Relaxed structures from a DFT study of CNH2 adsorbed on Ni/Si-terminated NiSi(111)

They can include metastable forms and reference structures, such as a clean host or a free molecule. Learned potentials proposed many of the starting structures, and made any amorphous part.

A slab (CH2NNi42Si48), relaxed in rev-vdW-DF2 with the first 51 atoms held:
94
Lattice="12.2077 0 0 -3.6401 9.4845 0 0 0 25" pbc="T T F"
Si 10.925 0.632 6
Si 5.643 3.794 6
Si 0.36 6.955 6
Ni 10.224 2.833 6.214
Ni 4.942 5.995 6.214
Ni -0.341 9.156 6.214
Si 5.426 0.475 6.349
Si 0.144 3.637 6.349
Si 7.069 6.798 6.349
Si 1.746 1.488 6.425
Si 8.671 4.65 6.425
Si 3.389 7.811 6.425
Ni 3.874 2.291 6.56
Ni -1.409 5.453 6.56
Ni 5.516 8.614 6.56
Si 8.455 1.331 6.774
Si 3.172 4.492 6.774
Si -2.11 7.654 6.774
Ni 6.365 2.25 7.511
Ni 1.083 5.412 7.511
Ni 8.008 8.573 7.511
Ni -0.119 1.743 7.78
Ni 6.806 4.905 7.78
Ni 1.523 8.066 7.78
Si 9.998 2.662 8.517
Si 4.716 5.824 8.517
Si -0.567 8.985 8.517
Ni 2.372 1.702 8.731
Ni 9.297 4.863 8.731
Ni 4.015 8.025 8.731
Si 6.102 0.357 8.942
Si 4.499 2.505 8.866
Si 0.82 3.518 8.942
Si -0.783 5.667 8.866
Si 7.745 6.68 8.942
Si 6.142 8.828 8.866
Ni 8.229 1.16 9.077
Ni 2.947 4.321 9.077
Ni -2.336 7.483 9.077
Si 0.603 0.2 9.291
Si 7.528 3.361 9.291
Si 2.246 6.522 9.291
Ni 10.721 1.119 10.028
Ni 5.438 4.28 10.028
Ni 0.156 7.441 10.028
Ni 4.236 0.612 10.296
Ni -1.046 3.773 10.296
Ni 5.879 6.934 10.296
Si 2.147 1.531 11.033
Si 9.072 4.692 11.033
Si 3.789 7.854 11.033
Ni 1.445 3.718 11.217
Ni 6.697 0.574 11.302
Ni 8.339 6.892 11.302
Si 8.858 1.368 11.402
Si 3.583 4.527 11.422
Si -1.705 7.653 11.418
Si 6.839 8.725 11.379
Si 5.151 2.388 11.478
Ni 7.306 3.154 11.543
Si -0.109 5.523 11.499
Ni 0.413 0.014 11.576
Ni 2.02 6.331 11.575
Si -0.316 2.233 11.798
Si 6.583 5.362 11.815
Si 1.33 8.534 11.802
Ni -0.759 9.461 12.527
Ni 4.46 6.318 12.592
Ni 9.696 3.097 12.706
Ni 4.975 8.914 12.681
Ni 3.268 2.623 12.854
Ni -2.002 5.746 12.858
Si 1.253 3.471 13.614
Ni 7.478 8.772 13.572
Ni 5.716 2.581 13.697
Ni 0.412 5.707 13.734
Si 8.183 6.526 13.682
Si 6.489 0.347 13.752
Si 0.997 0.064 13.931
Si 7.781 3.521 13.855
Si 2.534 6.403 13.947
Si 9.63 1.075 14
Ni -0.47 1.851 13.996
Si 4.134 4.422 14.041
Ni 6.283 5.155 14.043
Si -1.064 7.568 14.019
Ni 1.139 8.229 14.012
Si 5.798 7.381 14.21
Si 4.136 0.96 14.283
Si -1.072 4.074 14.301
C 8.129 0.118 14.596
N 4.758 8.452 15.513
H 3.865 7.979 15.744
H 5.224 8.731 16.386

A slab (CH2NNi42Si48), relaxed in rev-vdW-DF2 with the first 51 atoms held:
94
Lattice="12.2077 0 0 -3.6401 9.4845 0 0 0 25" pbc="T T F"
Si 10.925 0.632 6
Si 5.643 3.794 6
Si 0.36 6.955 6
Ni 10.224 2.833 6.214
Ni 4.942 5.995 6.214
Ni -0.341 9.156 6.214
Si 5.426 0.475 6.349
Si 0.144 3.637 6.349
Si 7.069 6.798 6.349
Si 1.746 1.488 6.425
Si 8.671 4.65 6.425
Si 3.389 7.811 6.425
Ni 3.874 2.291 6.56
Ni -1.409 5.453 6.56
Ni 5.516 8.614 6.56
Si 8.455 1.331 6.774
Si 3.172 4.492 6.774
Si -2.11 7.654 6.774
Ni 6.365 2.25 7.511
Ni 1.083 5.412 7.511
Ni 8.008 8.573 7.511
Ni -0.119 1.743 7.78
Ni 6.806 4.905 7.78
Ni 1.523 8.066 7.78
Si 9.998 2.662 8.517
Si 4.716 5.824 8.517
Si -0.567 8.985 8.517
Ni 2.372 1.702 8.731
Ni 9.297 4.863 8.731
Ni 4.015 8.025 8.731
Si 6.102 0.357 8.942
Si 4.499 2.505 8.866
Si 0.82 3.518 8.942
Si -0.783 5.667 8.866
Si 7.745 6.68 8.942
Si 6.142 8.828 8.866
Ni 8.229 1.16 9.077
Ni 2.947 4.321 9.077
Ni -2.336 7.483 9.077
Si 0.603 0.2 9.291
Si 7.528 3.361 9.291
Si 2.246 6.522 9.291
Ni 10.721 1.119 10.028
Ni 5.438 4.28 10.028
Ni 0.156 7.441 10.028
Ni 4.236 0.612 10.296
Ni -1.046 3.773 10.296
Ni 5.879 6.934 10.296
Si 2.147 1.531 11.033
Si 9.072 4.692 11.033
Si 3.789 7.854 11.033
Ni 1.433 3.707 11.235
Ni 8.374 6.882 11.213
Ni 6.715 0.579 11.261
Si 8.863 1.354 11.411
Si 3.568 4.49 11.412
Si -1.709 7.68 11.422
Si 5.176 2.395 11.457
Si -0.115 5.524 11.48
Si 6.821 8.683 11.47
Ni 0.377 0.01 11.585
Ni 7.312 3.173 11.59
Ni 2.04 6.328 11.596
Si 1.348 8.54 11.722
Si -0.349 2.236 11.799
Si 6.64 5.398 11.792
Ni 4.531 6.269 12.5
Ni 9.75 3.157 12.562
Ni -0.843 9.463 12.611
Ni 3.292 2.591 12.837
Ni 4.946 8.915 12.823
Ni -1.976 5.833 12.904
Si 1.243 3.363 13.632
Si 8.198 6.644 13.641
Si 6.654 0.32 13.697
Ni 5.738 2.503 13.718
Ni 0.521 5.627 13.713
Ni 7.291 8.853 13.727
Si 0.719 0.271 13.938
Ni 1.432 8.072 13.869
Si 9.412 1.241 14.037
Ni -0.651 1.972 14.014
Si 7.863 3.223 13.969
Si 4.276 4.343 14.013
Ni 6.449 5.01 13.977
Si 2.683 6.165 13.973
Si -0.799 7.474 13.985
Si 4.282 0.844 14.087
Si -1.116 4.154 14.273
Si 5.825 7.192 14.256
C -1.426 9.062 14.705
N 3.107 0.406 15.573
H 2.602 1.219 15.958
H -0.117 9.348 16.34

A slab (CH2NNi42Si48), relaxed in rev-vdW-DF2 with the first 51 atoms held:
94
Lattice="12.2077 0 0 -3.6401 9.4845 0 0 0 25" pbc="T T F"
Si 10.925 0.632 6
Si 5.643 3.794 6
Si 0.36 6.955 6
Ni 10.224 2.833 6.214
Ni 4.942 5.995 6.214
Ni -0.341 9.156 6.214
Si 5.426 0.475 6.349
Si 0.144 3.637 6.349
Si 7.069 6.798 6.349
Si 1.746 1.488 6.425
Si 8.671 4.65 6.425
Si 3.389 7.811 6.425
Ni 3.874 2.291 6.56
Ni -1.409 5.453 6.56
Ni 5.516 8.614 6.56
Si 8.455 1.331 6.774
Si 3.172 4.492 6.774
Si -2.11 7.654 6.774
Ni 6.365 2.25 7.511
Ni 1.083 5.412 7.511
Ni 8.008 8.573 7.511
Ni -0.119 1.743 7.78
Ni 6.806 4.905 7.78
Ni 1.523 8.066 7.78
Si 9.998 2.662 8.517
Si 4.716 5.824 8.517
Si -0.567 8.985 8.517
Ni 2.372 1.702 8.731
Ni 9.297 4.863 8.731
Ni 4.015 8.025 8.731
Si 6.102 0.357 8.942
Si 4.499 2.505 8.866
Si 0.82 3.518 8.942
Si -0.783 5.667 8.866
Si 7.745 6.68 8.942
Si 6.142 8.828 8.866
Ni 8.229 1.16 9.077
Ni 2.947 4.321 9.077
Ni -2.336 7.483 9.077
Si 0.603 0.2 9.291
Si 7.528 3.361 9.291
Si 2.246 6.522 9.291
Ni 10.721 1.119 10.028
Ni 5.438 4.28 10.028
Ni 0.156 7.441 10.028
Ni 4.236 0.612 10.296
Ni -1.046 3.773 10.296
Ni 5.879 6.934 10.296
Si 2.147 1.531 11.033
Si 9.072 4.692 11.033
Si 3.789 7.854 11.033
Ni 6.723 0.56 11.22
Ni 1.451 3.724 11.215
Ni 8.369 6.868 11.226
Si 8.853 1.346 11.419
Si 3.583 4.513 11.412
Si -1.703 7.666 11.418
Si 5.176 2.364 11.484
Si -0.113 5.529 11.496
Si 6.823 8.682 11.481
Ni 0.387 0.006 11.58
Ni 7.316 3.172 11.591
Ni 2.024 6.332 11.577
Si -0.299 2.234 11.783
Si 6.584 5.399 11.793
Si 1.322 8.549 11.794
Ni 9.764 3.133 12.543
Ni -0.793 9.47 12.545
Ni 4.469 6.308 12.558
Ni 3.285 2.627 12.848
Ni 4.935 8.933 12.843
Ni -2.011 5.781 12.861
Si 6.548 0.277 13.603
Si 1.272 3.481 13.618
Si 8.163 6.613 13.626
Ni 5.741 2.558 13.694
Ni 0.418 5.702 13.728
Ni 7.376 8.851 13.73
Si 0.947 0.043 13.948
Si 7.862 3.48 13.933
Si 2.549 6.389 13.947
Si 9.587 1.183 13.975
Ni -0.456 1.875 13.974
Si 4.167 4.414 14.046
Ni 6.334 5.109 13.999
Si -1.077 7.576 14.03
Ni 1.128 8.207 13.992
Si 4.213 0.939 14.228
Si -1.094 4.071 14.243
Si 5.8 7.296 14.27
C 8.441 2.151 15.131
N 8.278 2.041 16.444
H 8.667 1.258 16.968
H 7.687 2.693 16.959

A slab (CH2NNi42Si48), relaxed in rev-vdW-DF2 with the first 51 atoms held:
94
Lattice="12.2077 0 0 -3.6401 9.4845 0 0 0 25" pbc="T T F"
Si 10.925 0.632 6
Si 5.643 3.794 6
Si 0.36 6.955 6
Ni 10.224 2.833 6.214
Ni 4.942 5.995 6.214
Ni -0.341 9.156 6.214
Si 5.426 0.475 6.349
Si 0.144 3.637 6.349
Si 7.069 6.798 6.349
Si 1.746 1.488 6.425
Si 8.671 4.65 6.425
Si 3.389 7.811 6.425
Ni 3.874 2.291 6.56
Ni -1.409 5.453 6.56
Ni 5.516 8.614 6.56
Si 8.455 1.331 6.774
Si 3.172 4.492 6.774
Si -2.11 7.654 6.774
Ni 6.365 2.25 7.511
Ni 1.083 5.412 7.511
Ni 8.008 8.573 7.511
Ni -0.119 1.743 7.78
Ni 6.806 4.905 7.78
Ni 1.523 8.066 7.78
Si 9.998 2.662 8.517
Si 4.716 5.824 8.517
Si -0.567 8.985 8.517
Ni 2.372 1.702 8.731
Ni 9.297 4.863 8.731
Ni 4.015 8.025 8.731
Si 6.102 0.357 8.942
Si 4.499 2.505 8.866
Si 0.82 3.518 8.942
Si -0.783 5.667 8.866
Si 7.745 6.68 8.942
Si 6.142 8.828 8.866
Ni 8.229 1.16 9.077
Ni 2.947 4.321 9.077
Ni -2.336 7.483 9.077
Si 0.603 0.2 9.291
Si 7.528 3.361 9.291
Si 2.246 6.522 9.291
Ni 10.721 1.119 10.028
Ni 5.438 4.28 10.028
Ni 0.156 7.441 10.028
Ni 4.236 0.612 10.296
Ni -1.046 3.773 10.296
Ni 5.879 6.934 10.296
Si 2.147 1.531 11.033
Si 9.072 4.692 11.033
Si 3.789 7.854 11.033
Ni 6.733 0.548 11.226
Ni 8.367 6.885 11.212
Ni 1.431 3.731 11.297
Si 8.871 1.351 11.417
Si 5.216 2.37 11.429
Si 3.574 4.515 11.41
Si -1.706 7.679 11.411
Si -0.131 5.543 11.489
Si 6.811 8.69 11.507
Ni 0.381 0.008 11.576
Ni 7.33 3.174 11.58
Ni 2.017 6.326 11.556
Si -0.347 2.202 11.788
Si 6.623 5.398 11.799
Si 1.308 8.545 11.806
Ni 9.786 3.163 12.552
Ni 4.449 6.295 12.636
Ni -0.82 9.47 12.562
Ni 3.336 2.548 12.723
Ni -2.019 5.798 12.862
Ni 4.921 8.952 12.869
Si 6.541 0.301 13.625
Si 1.225 3.503 13.633
Si 8.175 6.665 13.615
Ni 5.756 2.537 13.669
Ni 0.449 5.781 13.697
Ni 7.348 8.905 13.74
Si 2.559 6.722 13.829
Si 7.877 3.253 13.949
Si 4.287 4.33 13.926
Si 0.913 0.126 13.954
Si 9.492 1.286 14.036
Ni -0.503 1.94 14.008
Ni 6.429 5.065 14.006
Si -1.142 7.598 14.037
Ni 1.029 8.301 14.018
Si 4.193 0.993 14.245
Si -1.119 4.145 14.271
Si 5.842 7.278 14.301
C 2.646 3.915 14.809
N 2.606 3.575 16.107
H 1.786 3.118 16.506
H 3.41 3.696 16.72

A slab (CH2NNi42Si48), relaxed in rev-vdW-DF2 with the first 51 atoms held:
94
Lattice="12.2077 0 0 -3.6401 9.4845 0 0 0 25" pbc="T T F"
Si 10.925 0.632 6
Si 5.643 3.794 6
Si 0.36 6.955 6
Ni 10.224 2.833 6.214
Ni 4.942 5.995 6.214
Ni -0.341 9.156 6.214
Si 5.426 0.475 6.349
Si 0.144 3.637 6.349
Si 7.069 6.798 6.349
Si 1.746 1.488 6.425
Si 8.671 4.65 6.425
Si 3.389 7.811 6.425
Ni 3.874 2.291 6.56
Ni -1.409 5.453 6.56
Ni 5.516 8.614 6.56
Si 8.455 1.331 6.774
Si 3.172 4.492 6.774
Si -2.11 7.654 6.774
Ni 6.365 2.25 7.511
Ni 1.083 5.412 7.511
Ni 8.008 8.573 7.511
Ni -0.119 1.743 7.78
Ni 6.806 4.905 7.78
Ni 1.523 8.066 7.78
Si 9.998 2.662 8.517
Si 4.716 5.824 8.517
Si -0.567 8.985 8.517
Ni 2.372 1.702 8.731
Ni 9.297 4.863 8.731
Ni 4.015 8.025 8.731
Si 6.102 0.357 8.942
Si 4.499 2.505 8.866
Si 0.82 3.518 8.942
Si -0.783 5.667 8.866
Si 7.745 6.68 8.942
Si 6.142 8.828 8.866
Ni 8.229 1.16 9.077
Ni 2.947 4.321 9.077
Ni -2.336 7.483 9.077
Si 0.603 0.2 9.291
Si 7.528 3.361 9.291
Si 2.246 6.522 9.291
Ni 10.721 1.119 10.028
Ni 5.438 4.28 10.028
Ni 0.156 7.441 10.028
Ni 4.236 0.612 10.296
Ni -1.046 3.773 10.296
Ni 5.879 6.934 10.296
Si 2.147 1.531 11.033
Si 9.072 4.692 11.033
Si 3.789 7.854 11.033
Ni 1.442 3.728 11.229
Ni 8.373 6.875 11.217
Ni 6.707 0.535 11.269
Si 8.854 1.337 11.421
Si 3.572 4.495 11.395
Si -1.703 7.66 11.412
Si 5.158 2.377 11.493
Si -0.096 5.531 11.493
Si 6.818 8.689 11.476
Ni 0.377 0 11.571
Ni 7.308 3.155 11.585
Ni 2.038 6.364 11.608
Si -0.314 2.223 11.789
Si 6.633 5.379 11.778
Si 1.276 8.557 11.807
Ni 9.773 3.136 12.546
Ni 4.526 6.265 12.48
Ni -0.845 9.467 12.542
Ni -1.981 5.765 12.846
Ni 4.931 8.894 12.838
Ni 3.274 2.647 12.862
Si 6.514 0.306 13.631
Si 1.248 3.431 13.622
Si 8.22 6.599 13.621
Ni 0.465 5.707 13.731
Ni 7.342 8.845 13.717
Ni 5.705 2.498 13.754
Si 0.903 0.059 13.942
Si 2.632 6.43 13.929
Si 9.498 1.241 14.009
Ni -0.516 1.869 13.981
Si 7.86 3.168 13.95
Si 4.206 4.438 14.032
Ni 6.435 4.987 13.97
Ni 0.962 8.249 13.991
Si -1.168 7.557 14.074
Si 4.079 0.966 14.249
Si -1.073 4.083 14.242
Si 5.892 7.185 14.216
C 2.905 8.175 14.725
N 3.204 8.274 16.05
H 3.251 9.174 16.523
H 3.354 7.449 16.625
